Relaxed crystal structures

Mg3IrO6 (P-31c), relaxed in r2SCAN:
{"group": "P-31c", "cell": {"a": 5.04, "c": 9.326}, "sites": [["Ir", "2a", 0, 0, 0.25], ["Mg", "2c", "1/3", "2/3", 0.25], ["Mg", "4f", "1/3", "2/3", 0.9621], ["O", "12i", 0.305, 0.9794, 0.1297]]}

Cr3IrS6 (R-3), relaxed in r2SCAN:
{"group": "R-3", "cell": {"a": 5.943, "c": 16.775}, "sites": [["Cr", "3a", 0, 0, 0], ["Cr", "6c", 0, 0, 0.3215], ["Ir", "3b", 0, 0, 0.5], ["S", "18f", 0.3217, 1.009, 0.4132]]}

Ni3IrO6 (R3), relaxed in r2SCAN:
{"group": "R3", "cell": {"a": 4.995, "c": 13.48}, "sites": [["Ir", "3a", 0, 0, 0.158], ["Ni", "3a", 0, 0, 0.3575], ["Ni", "3a", 0, 0, 0.6538], ["Ni", "3a", 0, 0, 0.8544], ["O", "9b", 0.3018, 1.0018, 0.2548], ["O", "9b", 0.3554, 0.3283, 0.0893]]}

Ni3IrO6 (R3), relaxed in HSE06:
{"group": "R3", "cell": {"a": 5.049, "c": 13.624}, "sites": [["Ir", "3a", 0, 0, 0.158], ["Ni", "3a", 0, 0, 0.3578], ["Ni", "3a", 0, 0, 0.6508], ["Ni", "3a", 0, 0, 0.8547], ["O", "9b", 0.2932, 0.9963, 0.2511], ["O", "9b", 0.3395, 0.3114, 0.0891]]}

Cd3IrO6 (P-31c), relaxed in r2SCAN:
{"group": "P-31c", "cell": {"a": 5.613, "c": 9.837}, "sites": [["Ir", "2c", "1/3", "2/3", 0.25], ["Cd", "2a", 0, 0, 0.25], ["Cd", "4f", "1/3", "2/3", 0.5609], ["O", "12i", 0.6172, 0.6795, 0.3658]]}

Hg3IrO6 (C2/c), relaxed in r2SCAN:
{"group": "C2/c", "cell": {"a": 5.862, "b": 9.994, "c": 9.837, "beta": 93.33}, "sites": [["Hg", "4e", 0, 0.0052, 0.25], ["Hg", "8f", 0.0125, 0.3227, 0.4103], ["Ir", "4e", 0, 0.6601, 0.25], ["O", "8f", 0.1545, 0.2022, 0.8524], ["O", "8f", 0.1814, 0.4739, 0.8454], ["O", "8f", 0.2202, 0.348, 0.6106]]}
